Relaxed point defects in Sr2NbO3N (Cmcm)

Each is one defect in a periodic cell, named by the atoms that it adds and removes. Nearby atoms may have rearranged, and its site needn't be the most stable one. Unless it was free, the lattice is the bulk crystal's, which may come from another functional.

O in place of one Nb atom (N12Nb11O37Sr24, charge -2, atomic moments summing to 0.8 μB), loosely relaxed in r2SCAN:
84
Lattice="0 0 11.4474 6.2474 -8.6896 5.7237 6.2474 8.6896 5.7237" pbc="T T T"
O 0.148 -0.056 2.87
O 4.227 -1.506 4.066
O 4.269 4.229 4.128
Sr 4.466 1.569 4.248
Sr 1.799 -1.327 4.334
O 1.979 1.462 4.353
Sr 4.434 -4.228 4.502
N 6.138 0.043 5.687
O 6.133 2.92 5.721
N 6.128 5.791 5.726
N 6.2 -5.897 5.963
O 1.961 -1.119 6.876
Sr 1.806 1.419 7.018
O 6.161 -5.2 7.145
Sr 4.448 -1.749 7.147
Nb 6.263 1.323 7.15
O 3.825 -4.031 7.234
Sr 4.402 4.21 7.151
Nb 6.253 7.146 7.152
O 4.224 1.617 7.318
N 6.259 -5.894 8.324
N 6.416 0.028 8.586
O 0.174 0.127 8.639
O 6.346 2.918 8.562
N 6.355 5.791 8.561
O 6.329 -2.862 8.686
Sr 4.438 -4.186 9.598
O 4.186 4.248 9.725
Sr 8.049 -4.263 9.795
O 4.193 -1.472 9.765
O 10.494 1.411 9.934
Sr 4.449 1.535 9.933
Nb 6.16 -7.111 9.977
Nb 6.232 -1.38 9.96
Sr 10.69 -1.334 9.966
Nb 6.179 4.451 9.983
Sr 1.82 -1.298 10.089
Sr 8.026 1.602 10.053
O 8.215 4.234 10.147
O 8.282 -1.602 10.22
O 2.062 1.329 10.35
N 6.003 -5.757 11.365
O 12.359 -0.064 11.413
N 6.104 -0.015 11.447
O 6.055 2.884 11.378
N 6.085 5.853 11.429
O 6.016 -2.879 11.484
O 8.227 -4.304 12.506
O 8.263 1.616 12.569
O 2.043 -1.317 12.681
Sr 7.906 4.176 12.747
Sr 8.04 -1.639 12.761
Sr 10.614 1.263 12.839
Nb 6.222 -4.412 12.868
Sr 1.88 1.312 12.891
Nb 6.275 1.261 12.88
Nb 6.243 7.155 12.875
Sr 4.46 -1.58 12.971
Sr 4.583 4.154 12.996
O 10.452 -1.311 13.054
O 4.26 1.516 13.163
O 4.241 -4.268 13.257
O 6.448 -2.877 14.252
N 6.504 -0.025 14.28
N 6.403 5.856 14.305
N 6.434 -5.759 14.375
O 6.419 2.88 14.351
O 10.42 1.299 15.364
Sr 10.668 -1.312 15.65
Nb 6.308 -7.113 15.767
Nb 6.295 -1.379 15.787
Sr 8.054 1.58 15.819
Nb 6.298 4.452 15.773
O 8.319 -1.561 15.994
O 8.299 4.246 15.997
Sr 8.046 -4.222 16.127
O 6.152 -2.859 17.051
O 12.304 0.127 17.091
O 8.281 1.673 18.416
O 8.634 -4.157 18.508
Sr 8.041 -1.834 18.589
Sr 8.087 4.232 18.596
Sr 10.675 1.392 18.731
O 10.516 -1.146 18.86

O in place of one Nb atom (N12Nb11O37Sr24, charge -4, atomic moments summing to 0.7 μB), loosely relaxed in r2SCAN:
84
Lattice="0 0 11.4474 6.2474 -8.6896 5.7237 6.2474 8.6896 5.7237" pbc="T T T"
O 0.196 -0.13 2.988
O 4.249 -1.512 3.904
O 4.215 4.051 4.08
Sr 4.494 1.536 4.206
Sr 1.842 -1.432 4.343
O 2.168 1.12 4.542
N 5.839 -5.734 5.544
N 6.138 0.05 5.687
N 5.838 5.877 5.735
O 6.102 2.929 5.766
O 4.834 -5.068 6.034
O 2.045 -1.532 6.953
Sr 1.907 1.147 7.049
Nb 6.242 1.318 7.15
Nb 6.102 7.208 7.144
Sr 4.461 -2.496 7.241
Sr 4.428 4.163 7.209
O 4.249 1.652 7.418
O 3.624 -4.566 8.102
N 6.559 -6.018 8.518
N 6.167 5.785 8.55
N 6.445 0.062 8.616
O 6.422 2.911 8.607
O 6.3 -2.838 8.674
O 0.275 -0.011 8.653
Sr 8.046 -4.225 9.567
O 4.172 4.101 9.796
O 4.207 -1.498 9.934
Sr 10.683 -1.163 9.896
Nb 6.409 -7.123 9.959
Nb 6.254 -1.356 9.951
Sr 4.463 1.537 9.983
Sr 8.11 1.609 10.034
Nb 6.145 4.466 9.962
Sr 1.809 -1.438 10.104
O 8.257 4.45 10.074
Sr 4.446 -4.305 10.205
O 8.304 -1.492 10.178
O 2.074 1.385 10.382
N 6.397 -5.763 11.435
O 6.154 2.903 11.395
N 5.997 5.801 11.445
O 6.168 -2.839 11.47
N 6.114 0.003 11.461
O 12.385 0.088 11.505
O 8.29 1.586 12.541
O 8.412 -4.014 12.592
O 1.964 -1.442 12.688
Sr 7.913 4.218 12.741
Nb 6.525 -4.41 12.788
Sr 4.475 -1.568 12.828
Sr 8.097 -1.494 12.769
Nb 6.216 7.127 12.844
O 4.279 -4.329 12.903
Sr 1.843 1.255 12.874
Nb 6.311 1.298 12.858
Sr 4.564 4.135 12.965
O 4.262 1.558 13.102
O 10.426 -1.046 13.195
Sr 10.636 1.693 13.156
O 6.405 -2.845 14.217
N 6.544 -5.753 14.287
N 6.523 0.046 14.298
O 6.482 2.928 14.352
N 6.266 5.817 14.351
Sr 4.464 -4.107 15.333
Nb 6.337 -7.109 15.684
Sr 10.692 -1.196 15.741
O 10.534 1.387 15.738
Nb 6.277 -1.346 15.754
Sr 8.074 1.679 15.833
Nb 6.183 4.493 15.789
O 8.314 -1.546 15.946
Sr 8.039 -4.2 16.183
O 8.152 4.453 16.21
O 6.141 -2.84 16.995
O 12.465 -0.007 17.279
O 8.272 1.667 18.383
O 8.641 -3.973 18.51
Sr 8.037 -1.672 18.55
Sr 10.738 1.454 18.556
Sr 8.029 4.295 18.629
O 10.486 -1.132 18.814
O 10.512 1.348 21.068

N in place of one Sr atom (N13Nb12O36Sr23, charge +1), loosely relaxed in r2SCAN:
84
Lattice="0 0 11.4474 6.2474 -8.6896 5.7237 6.2474 8.6896 5.7237" pbc="T T T"
O 0.022 -0.009 2.936
Sr 4.431 1.486 4.134
Sr 4.375 -4.081 4.187
Sr 1.783 -1.371 4.233
O 4.24 -1.435 4.249
O 4.177 4.103 4.156
O 2.03 1.362 4.537
O 6.14 2.842 5.703
N 5.975 5.737 5.784
O 4.369 -4.796 6.624
O 1.989 -1.545 6.943
Sr 4.4 -1.347 7.044
Sr 1.802 1.342 7.033
Nb 6.277 1.358 7.114
Nb 6.16 7.131 7.099
Nb 6.224 -4.334 7.234
Sr 4.424 4.109 7.162
O 4.214 1.41 7.315
O 5.777 -2.901 8.479
N 6.181 -5.711 8.648
N 6.34 -0.016 8.585
O 0.371 0.087 8.643
O 6.262 2.914 8.572
N 6.015 5.818 8.643
O 8.206 -1.865 9.839
Nb 6.334 -7.167 9.915
Sr 8.029 1.701 9.927
Sr 8.065 -4.325 10.018
Sr 10.581 -1.446 9.978
Nb 6.267 -1.323 10.018
O 10.418 1.302 9.996
Sr 4.522 1.471 10.045
O 4.149 3.967 9.992
Nb 6.103 4.473 9.985
O 8.173 4.427 10.06
Sr 4.419 -4.274 10.181
Sr 1.798 -1.449 10.174
O 4.231 -1.366 10.217
O 2.084 1.379 10.419
O 6.217 -2.963 11.423
O 12.387 -0.071 11.384
N 6.545 -0.026 11.429
N 1.904 2.312 11.437
O 6.294 2.845 11.424
N 6.245 -5.823 11.523
N 5.899 5.723 11.538
Sr 8.086 4.262 12.735
Sr 8.059 -1.652 12.849
Sr 4.232 3.886 12.809
Nb 6.186 7.092 12.818
Nb 6.228 -4.461 12.857
O 4.21 -4.284 12.943
O 8.276 -4.231 12.945
O 1.924 -1.71 12.866
Sr 4.385 -1.392 12.881
Nb 6.413 1.332 12.86
Sr 10.731 1.373 12.922
O 10.396 -1.167 13.008
O 4.438 1.361 12.985
O 8.376 1.758 13.011
O 6.241 -2.821 14.255
N 6.505 0.001 14.33
O 6.313 2.958 14.28
N 6.261 5.897 14.418
N 6.269 -5.739 14.502
Nb 6.074 -7.284 15.627
Sr 8.082 -4.115 15.613
Nb 6.322 -1.328 15.713
Sr 10.665 -1.213 15.671
Sr 8.068 1.679 15.731
Nb 6.172 4.448 15.667
O 10.486 1.38 15.824
O 8.316 -1.676 15.902
O 8.231 4.332 15.926
O 6.181 -3.026 17.08
N 6.278 -0.024 17.187
O 12.459 -0.018 17.215
N 6.942 -6.074 17.274
Sr 10.654 1.395 18.432
Sr 8.126 -1.51 18.609
O 8.273 1.65 18.593
Sr 7.996 4.329 18.583
O 8.175 -3.975 18.786
O 10.51 -1.061 18.909

N in place of one Sr atom (N13Nb12O36Sr23, charge -1), loosely relaxed in r2SCAN:
84
Lattice="0 0 11.4474 6.2474 -8.6896 5.7237 6.2474 8.6896 5.7237" pbc="T T T"
Sr 4.43 -4.301 4.228
Sr 1.756 -1.399 4.235
Sr 4.415 1.472 4.227
O 4.222 -1.428 4.428
O 1.995 1.312 4.379
O 4.184 3.997 4.464
O 0.089 -0.056 5.724
N 6.141 5.757 5.75
O 4.27 -4.532 6.719
O 4.262 1.44 6.821
Sr 4.377 -1.362 7.022
Sr 1.828 1.233 7.021
Sr 4.438 4.101 7.044
Nb 6.193 7.13 7.148
O 1.963 -1.595 7.245
Nb 6.27 1.335 7.172
Nb 6.166 -4.271 7.328
O 8.149 -3.97 7.488
O 5.775 -2.808 8.545
N 6.116 0.001 8.614
O 6.065 2.879 8.575
N 5.832 5.791 8.599
N 6.073 -5.691 8.653
O 2.2 0.817 9.349
O 8.221 -1.726 9.767
O 8.175 4.368 9.798
Nb 6.291 -7.157 9.948
Sr 1.85 -1.527 9.935
Sr 8.09 1.682 9.949
Sr 8.083 -4.264 10.039
Nb 6.102 4.451 9.997
Nb 6.251 -1.304 10.097
Sr 10.651 -1.198 10.066
Sr 4.312 1.463 10.223
O 10.547 1.463 10.157
Sr 4.425 -4.25 10.268
O 4.16 3.988 10.293
O 4.247 -1.485 10.44
O 6.347 -2.954 11.422
O 0.175 -0.083 11.36
N 6.356 -5.815 11.512
N 6.581 0.01 11.456
O 6.442 2.891 11.457
N 6.136 5.755 11.456
O 10.441 -1.109 12.627
Sr 10.754 1.422 12.709
O 4.397 1.445 12.801
Sr 4.261 4.006 12.845
Nb 6.309 -4.491 12.914
O 4.242 -4.342 12.857
Sr 8.095 -1.584 12.946
Sr 4.373 -1.454 12.946
Nb 6.371 1.366 12.888
Sr 8.06 4.291 12.89
Nb 6.133 7.101 12.859
O 8.333 -4.116 13.026
O 1.928 -1.747 13.139
O 8.373 1.704 13.156
O 6.118 -2.842 14.262
N 6.315 0.005 14.331
O 6.193 2.923 14.31
N 5.947 5.799 14.336
O 12.363 -0.003 14.357
N 6.395 -5.74 14.468
Sr 8.138 -4.079 15.609
O 8.315 -1.646 15.578
O 8.247 4.401 15.596
Nb 6.58 -7.299 15.698
Nb 6.292 -1.333 15.734
Sr 8.09 1.64 15.708
Nb 6.157 4.447 15.72
Sr 10.663 -1.194 15.826
O 10.494 1.389 16.033
N 7.875 -6.27 17.083
O 6.298 -3.033 17.079
N 6.458 -0.053 17.199
O 6.42 2.88 17.175
N 6.743 -5.912 17.398
O 10.4 -1.189 18.423
Sr 10.712 1.397 18.627
Sr 8.065 -1.513 18.687
Sr 8.019 4.304 18.662
O 8.277 1.6 18.85
O 12.346 0.002 19.999

N in place of one Sr atom (N13Nb12O36Sr23, charge -3), loosely relaxed in r2SCAN:
84
Lattice="0 0 11.4474 6.2474 -8.6896 5.7237 6.2474 8.6896 5.7237" pbc="T T T"
O 0.112 -0.088 2.929
O 4.233 -1.365 3.999
O 4.157 4.02 3.993
Sr 4.449 -4.267 4.21
Sr 4.394 1.465 4.188
Sr 1.794 -1.341 4.365
O 2.01 1.278 4.606
N 5.945 -5.693 5.736
O 6.094 2.89 5.742
O 5.977 -2.833 5.752
N 6.171 0.005 5.753
N 5.877 5.751 5.754
O 1.977 -1.416 6.989
Nb 6.202 -4.462 7.119
Sr 1.783 1.258 7.113
Nb 6.244 7.148 7.135
Nb 6.256 1.34 7.166
Sr 4.425 -1.557 7.287
Sr 4.423 4.156 7.264
O 4.244 1.541 7.372
O 4.17 -4.081 7.483
N 6.272 -5.753 8.636
N 6.425 0.019 8.635
O 6.382 2.907 8.614
N 6.24 5.791 8.606
O 6.348 -2.861 8.651
O 2.169 0.921 9.642
O 4.196 4.147 9.825
Nb 6.295 -7.144 9.94
O 4.246 -1.52 9.932
O 10.471 1.386 9.929
Sr 4.451 -4.209 9.996
Nb 6.301 -1.346 10.035
Sr 10.665 -1.216 9.976
Nb 6.195 4.479 10.026
Sr 8.035 -4.244 10.053
Sr 1.795 -1.518 10.076
Sr 4.478 1.548 10.061
Sr 8.086 1.669 10.098
O 8.309 -1.689 10.236
O 8.256 4.352 10.211
N 2.019 1.935 10.72
O 12.419 -0.096 11.398
N 6.146 -5.819 11.467
O 6.103 -2.89 11.495
N 6.295 -0.014 11.5
O 6.149 2.902 11.465
N 5.991 5.78 11.483
O 1.975 -1.76 12.633
O 8.372 1.759 12.649
O 8.287 -4.201 12.678
Sr 8.069 -1.653 12.818
Sr 8.035 4.302 12.847
Nb 6.251 -4.513 12.882
Sr 4.405 -1.516 12.891
Nb 6.375 1.334 12.917
Sr 10.759 1.33 12.883
Sr 4.298 4.004 12.879
Nb 6.133 7.139 12.884
O 4.218 -4.24 13.092
O 10.436 -1.222 13.083
O 4.43 1.483 13.147
N 6.392 -5.806 14.333
O 6.349 -2.887 14.345
N 6.239 5.798 14.346
O 6.249 8.678 14.303
N 6.631 0.014 14.365
O 6.482 2.912 14.356
O 10.476 1.307 15.593
Nb 6.286 -1.336 15.731
Sr 10.662 -1.268 15.68
Nb 6.118 4.447 15.746
Nb 6.437 -7.173 15.808
Sr 8.04 -4.242 15.836
Sr 8.081 1.662 15.857
O 8.28 -1.676 16.028
O 8.219 4.379 15.997
O 12.353 -0.023 17.207
O 8.19 -4.056 18.429
O 8.284 1.653 18.426
Sr 8.022 -1.584 18.563
Sr 8.033 4.299 18.562
Sr 10.706 1.356 18.717
O 10.387 -1.249 18.804

N in place of one Sr atom (N13Nb12O36Sr23, charge -2, atomic moments summing to 0.7 μB), loosely relaxed in r2SCAN:
84
Lattice="0 0 11.4474 6.2474 -8.6896 5.7237 6.2474 8.6896 5.7237" pbc="T T T"
Sr 4.444 -4.357 4.242
Sr 1.754 -1.386 4.23
Sr 4.406 1.47 4.218
O 4.211 -1.368 4.411
O 1.988 1.319 4.383
O 4.171 4.01 4.469
O 0.092 -0.071 5.727
N 6.15 5.756 5.75
O 4.262 -4.492 6.737
O 4.259 1.48 6.817
Sr 4.413 -1.445 7.02
Sr 1.829 1.221 7.023
Sr 4.435 4.12 7.057
Nb 6.211 7.147 7.137
O 1.977 -1.613 7.25
Nb 6.256 1.342 7.157
Nb 6.2 -4.354 7.264
O 5.857 -2.856 8.578
N 6.094 -0.005 8.605
O 6.062 2.878 8.587
N 5.867 5.793 8.597
N 6.051 -5.693 8.703
O 2.198 0.792 9.338
O 8.231 -1.709 9.77
O 8.197 4.357 9.799
Nb 6.279 -7.148 9.944
Sr 1.837 -1.524 9.923
Sr 8.072 1.677 9.943
Sr 8.06 -4.249 10.009
Nb 6.114 4.458 9.991
Nb 6.241 -1.313 10.063
Sr 10.659 -1.191 10.068
Sr 4.438 -4.238 10.247
Sr 4.267 1.495 10.246
O 10.532 1.483 10.168
O 4.161 4.033 10.269
O 4.244 -1.521 10.421
O 0.142 -0.105 11.356
N 6.572 0.007 11.447
N 6.35 -5.821 11.532
O 6.358 -2.931 11.462
O 6.436 2.899 11.458
N 6.155 5.752 11.459
O 10.432 -1.139 12.645
Sr 10.781 1.41 12.707
O 4.238 -4.309 12.846
O 4.404 1.454 12.81
Sr 4.282 4.01 12.829
Nb 6.311 -4.496 12.908
Sr 4.392 -1.491 12.937
Nb 6.376 1.354 12.871
Sr 8.051 4.288 12.897
Nb 6.137 7.104 12.863
Sr 8.086 -1.594 12.951
O 8.329 -4.118 13.052
O 1.943 -1.742 13.128
O 8.381 1.71 13.142
O 6.106 -2.867 14.323
N 6.326 0.002 14.318
O 12.36 -0.016 14.349
O 6.194 2.915 14.322
N 5.94 5.791 14.337
N 6.368 -5.762 14.445
O 8.31 -1.64 15.591
O 8.25 4.405 15.586
Nb 6.589 -7.266 15.713
Sr 8.091 -4.101 15.669
Nb 6.284 -1.326 15.735
Sr 8.083 1.645 15.699
Nb 6.151 4.445 15.724
Sr 10.666 -1.215 15.822
O 10.483 1.36 16.043
N 7.89 -6.28 17.004
O 6.26 -2.888 17.163
N 6.464 -0.004 17.184
O 6.431 2.902 17.186
N 6.742 -5.865 17.386
O 10.395 -1.209 18.419
Sr 10.714 1.382 18.631
Sr 8.045 -1.527 18.677
Sr 8.018 4.306 18.668
O 8.176 -3.986 18.898
O 8.274 1.606 18.86
O 12.348 -0.012 19.996

N in place of one Nb atom (N13Nb11O36Sr24, charge -2), loosely relaxed in r2SCAN:
84
Lattice="0 0 11.4474 6.2474 -8.6896 5.7237 6.2474 8.6896 5.7237" pbc="T T T"
O 2.016 1.442 4.079
O 4.192 -1.55 4.275
Sr 1.808 -1.318 4.286
Sr 4.466 1.578 4.282
O 4.231 4.248 4.3
Sr 4.446 -4.215 4.673
O 6.248 2.914 5.726
N 6.221 -5.912 6.022
O 3.851 -4.03 7.145
O 4.211 1.652 7.135
N 6.202 -5.299 7.152
Sr 4.469 -1.735 7.157
O 1.992 -1.086 7.162
Nb 6.242 1.321 7.158
Sr 1.806 1.448 7.157
Sr 4.426 4.224 7.156
Nb 6.264 7.135 7.155
N 6.217 -5.908 8.284
N 6.231 0.032 8.603
O 6.236 2.906 8.584
N 6.269 5.77 8.572
O 6.245 8.597 8.61
O 6.25 -2.838 8.669
Sr 4.451 -4.215 9.67
Sr 8.042 -4.236 9.659
Nb 6.239 -7.119 9.989
O 8.309 -1.545 10.016
Nb 6.253 -1.391 9.981
Sr 1.806 -1.317 10.024
Sr 10.696 -1.345 10.027
Sr 4.467 1.577 10.049
Sr 8.028 1.563 10.034
O 4.235 4.245 9.997
O 8.278 4.198 9.974
Nb 6.262 4.447 9.997
O 4.194 -1.551 10.052
O 2.01 1.443 10.201
O 10.466 1.383 10.21
O 6.261 -8.57 11.374
N 6.233 -5.761 11.371
N 6.264 -0.004 11.448
O 6.251 2.881 11.4
N 6.28 5.858 11.441
O 6.264 -2.865 11.485
O 4.224 -4.257 12.836
Nb 6.235 -4.421 12.881
O 8.259 -4.302 12.88
Sr 4.467 -1.625 12.87
Sr 8.03 -1.641 12.884
O 10.457 -1.353 12.873
O 2.053 -1.303 12.884
Sr 10.623 1.207 12.88
Sr 1.868 1.259 12.874
Nb 6.25 1.268 12.88
O 4.229 1.578 12.86
O 8.271 1.584 12.887
Sr 4.584 4.174 12.878
Sr 7.919 4.153 12.891
Nb 6.265 7.167 12.88
O 6.242 -2.87 14.262
N 6.247 -0.013 14.299
N 6.266 5.859 14.316
O 6.247 -8.574 14.381
N 6.213 -5.761 14.38
O 6.235 2.871 14.36
O 10.469 1.387 15.552
O 8.306 -1.55 15.708
Sr 10.695 -1.346 15.741
Sr 8.027 1.565 15.727
O 8.274 4.202 15.733
Nb 6.231 -7.121 15.769
Nb 6.248 -1.387 15.784
Nb 6.258 4.446 15.768
Sr 8.047 -4.237 16.104
O 6.258 -2.842 17.082
N 6.247 0.035 17.148
O 6.251 8.599 17.147
N 6.279 5.768 17.187
O 8.63 -4.083 18.596
Sr 8.028 -1.764 18.602
O 10.522 -1.125 18.589
Sr 10.683 1.41 18.595
O 8.278 1.643 18.604
Sr 8.073 4.205 18.606

N in place of one Nb atom (N13Nb11O36Sr24, charge -4), loosely relaxed in r2SCAN:
84
Lattice="0 0 11.4474 6.2474 -8.6896 5.7237 6.2474 8.6896 5.7237" pbc="T T T"
O 2.06 1.368 4.007
Sr 1.816 -1.25 4.259
Sr 4.464 1.523 4.399
O 4.196 -1.307 4.594
O 4.191 4.299 4.596
Sr 4.443 -4.33 5.105
O 0.124 0.109 5.655
N 6.37 -5.958 5.941
N 5.68 -5.663 7.045
O 4.238 1.556 7.016
Nb 6.323 1.332 7.148
Nb 6.348 7.139 7.145
Sr 4.426 -1.471 7.211
Sr 1.778 1.48 7.206
Sr 4.426 4.246 7.167
O 3.684 -3.652 7.295
O 1.936 -1.017 7.397
N 6.129 -5.943 8.268
N 6.223 0.085 8.636
O 6.161 2.929 8.571
N 6.257 5.777 8.576
O 6.21 -2.818 8.656
Sr 8.035 -4.275 9.613
Sr 4.425 -4.163 9.655
O 8.387 -1.56 9.685
O 2.002 1.38 9.824
Nb 6.249 -7.075 9.905
Sr 1.815 -1.273 9.917
Sr 8.091 1.603 9.931
O 8.349 4.186 9.858
Nb 6.392 -1.382 9.969
Sr 4.49 1.546 10.016
Nb 6.345 4.47 9.996
Sr 10.712 -1.336 10.112
O 4.281 4.272 10.13
O 4.267 -1.401 10.162
O 10.432 1.338 10.443
N 6.341 -5.714 11.335
O 0.145 -0.06 11.443
O 6.378 2.857 11.399
N 6.425 5.852 11.446
O 6.47 -2.824 11.453
N 6.628 -0.025 11.479
O 4.218 -4.123 12.452
O 4.277 1.41 12.556
Sr 4.489 -1.546 12.715
O 10.479 -1.48 12.746
Sr 4.591 4.188 12.727
Nb 6.152 -4.451 12.855
Nb 6.299 1.261 12.865
Sr 1.892 1.358 12.886
Nb 6.236 7.209 12.867
Sr 8.029 -1.729 13.031
Sr 10.532 1.02 12.953
Sr 7.861 4.2 13.014
O 2.101 -1.29 13.083
O 8.21 -4.313 13.199
O 8.272 1.701 13.19
O 6.024 -2.806 14.246
N 5.98 -5.751 14.332
O 12.396 -0.066 14.305
N 6.182 0.004 14.326
N 6.118 5.844 14.306
O 5.999 2.879 14.35
O 8.295 -1.655 15.572
O 8.208 4.157 15.596
Sr 8.018 1.589 15.701
Nb 6.195 -7.098 15.765
Nb 6.19 -1.408 15.781
Sr 10.71 -1.377 15.772
O 10.441 1.292 15.801
Nb 6.195 4.47 15.759
Sr 8.035 -4.277 15.924
O 6.303 -2.892 17.056
N 6.471 0.007 17.188
O 6.323 2.904 17.188
N 6.445 5.789 17.172
O 10.484 -1.226 18.306
Sr 10.696 1.335 18.419
Sr 8.037 -1.884 18.556
Sr 8.119 4.233 18.614
O 8.616 -4.257 18.68
O 8.333 1.718 18.767
O 12.219 0.07 20.08

N in place of one Nb atom (N13Nb11O36Sr24, charge -3, atomic moments summing to 0.8 μB), loosely relaxed in r2SCAN:
84
Lattice="0 0 11.4474 6.2474 -8.6896 5.7237 6.2474 8.6896 5.7237" pbc="T T T"
O 2.061 1.368 4.023
Sr 1.825 -1.252 4.258
Sr 4.465 1.516 4.396
O 4.204 -1.342 4.586
O 4.198 4.328 4.602
Sr 4.44 -4.301 5.063
O 0.121 0.117 5.653
N 6.394 -5.929 5.948
N 5.715 -5.657 7.045
O 4.244 1.559 7.015
Nb 6.351 7.135 7.145
Sr 4.422 -1.485 7.205
Nb 6.318 1.329 7.15
Sr 1.79 1.485 7.201
Sr 4.423 4.246 7.169
O 3.7 -3.673 7.274
O 1.926 -1.009 7.398
N 6.148 -5.928 8.262
N 6.219 0.087 8.64
O 6.162 2.937 8.572
N 6.25 5.787 8.577
O 6.203 -2.817 8.655
Sr 8.043 -4.264 9.622
Sr 4.417 -4.161 9.653
O 8.375 -1.569 9.708
O 1.988 1.398 9.819
O 8.345 4.194 9.846
Nb 6.251 -7.081 9.929
Sr 1.818 -1.269 9.92
Sr 8.091 1.598 9.934
Nb 6.377 -1.38 9.964
Sr 4.481 1.552 10.016
Nb 6.344 4.459 9.991
Sr 10.7 -1.359 10.121
O 4.285 4.274 10.133
O 4.264 -1.418 10.171
O 10.44 1.353 10.464
N 6.342 -5.721 11.322
O 0.148 -0.052 11.441
O 6.388 2.869 11.394
N 6.425 5.853 11.445
O 6.464 -2.846 11.458
N 6.607 -0.029 11.482
O 4.222 -4.147 12.452
O 4.28 1.441 12.555
Sr 4.483 -1.545 12.724
O 10.48 -1.468 12.736
Sr 4.581 4.174 12.731
Nb 6.151 -4.428 12.863
Nb 6.295 1.255 12.863
Sr 1.904 1.36 12.897
Nb 6.236 7.189 12.866
Sr 8.033 -1.724 13.017
Sr 10.518 1.017 12.956
Sr 7.873 4.194 13.012
O 2.098 -1.281 13.089
O 8.205 -4.327 13.194
O 8.263 1.696 13.191
O 6.023 -2.836 14.24
N 5.981 -5.762 14.336
O 12.394 -0.057 14.305
N 6.167 -0.002 14.321
N 6.127 5.847 14.309
O 6.001 2.889 14.361
O 8.291 -1.657 15.551
O 8.208 4.158 15.597
Nb 6.181 -7.109 15.748
Sr 8.021 1.59 15.7
Nb 6.204 -1.403 15.786
Sr 10.705 -1.379 15.767
O 10.447 1.294 15.789
Nb 6.198 4.458 15.761
Sr 8.043 -4.28 15.92
O 6.316 -2.893 17.051
N 6.467 0.007 17.186
O 6.318 2.913 17.191
N 6.452 5.796 17.174
O 10.492 -1.225 18.304
Sr 10.682 1.331 18.415
Sr 8.04 -1.891 18.568
Sr 8.119 4.228 18.613
O 8.613 -4.259 18.692
O 8.323 1.715 18.769
O 12.203 0.076 20.091

Sr in place of one O atom (N12Nb12O35Sr25, charge +4), loosely relaxed in r2SCAN:
84
Lattice="0 0 11.4474 6.2474 -8.6896 5.7237 6.2474 8.6896 5.7237" pbc="T T T"
Sr 1.678 1.049 1.803
Sr 4.329 -4.322 4.263
Sr 1.791 -1.407 4.349
Sr 4.393 1.695 4.283
O 4.262 4.344 4.277
O 4.308 -1.748 4.444
O 1.859 1.406 4.372
O 6.194 2.907 5.714
N 6.222 5.833 5.74
O 6.209 -8.542 5.818
N 6.233 -0.081 5.759
O 4.347 -4.055 6.885
O 1.996 -1.146 6.876
Sr 1.775 1.417 7.04
Sr 4.375 -1.433 7.115
Nb 6.329 1.347 7.059
Sr 4.419 4.196 7.089
Nb 6.285 -4.506 7.213
O 4.235 1.513 7.155
Nb 6.169 7.095 7.225
N 6.134 -5.881 8.449
O 6.255 -2.84 8.431
N 6.406 0.013 8.556
O 0.098 0.074 8.639
O 6.278 2.851 8.618
N 6.237 5.74 8.601
O 6.236 8.552 8.716
Sr 4.519 1.302 9.618
O 4.097 4.285 9.725
O 4.203 -1.453 9.785
Sr 4.399 -4.099 9.866
Nb 6.257 -1.327 9.935
Sr 8.049 1.581 10.033
Nb 6.129 4.433 10.046
Nb 6.026 -7.191 10.083
Sr 8.035 -4.245 10.065
O 8.25 -1.613 10.139
Sr 10.716 -1.303 10.071
O 2.106 1.324 10.074
O 10.525 1.505 10.074
Sr 1.795 -1.223 10.175
O 8.128 4.124 10.246
N 5.856 -5.747 11.339
O 6.055 -2.898 11.354
N 6.124 0.037 11.425
O 5.655 2.932 11.479
Sr 3.052 2.984 11.513
N 6.129 5.821 11.483
O 8.123 1.745 12.623
O 8.148 -4.248 12.678
Sr 7.974 -1.566 12.679
Nb 6.04 -4.45 12.802
Sr 4.396 -1.525 12.841
Nb 6.127 1.432 12.788
Sr 8.083 4.272 12.79
O 1.981 -1.354 12.876
O 10.402 -1.323 12.928
Sr 10.554 1.25 12.865
Nb 6.318 7.203 12.921
O 4.125 -4.102 13.121
O 4.083 1.471 13.171
Sr 4.535 4.661 13.288
N 6.248 -5.8 14.203
O 6.252 -2.796 14.212
N 6.317 0.093 14.319
O 6.265 2.997 14.285
N 6.504 5.879 14.361
Sr 8 -4.083 15.173
O 10.347 1.178 15.417
Nb 6.221 -1.253 15.611
Sr 10.58 -1.398 15.736
Sr 8.029 1.651 15.726
Nb 6.315 -7.051 15.784
Nb 6.366 4.498 15.779
O 8.324 4.172 15.915
O 8.101 -1.821 16.057
N 6.578 -5.464 16.951
O 12.236 0.071 17.223
O 8.307 1.62 18.454
Sr 8.123 -1.518 18.619
Sr 8.016 4.24 18.615
O 8.316 -4.104 18.751
Sr 10.666 1.294 18.792
O 10.51 -1.374 18.913
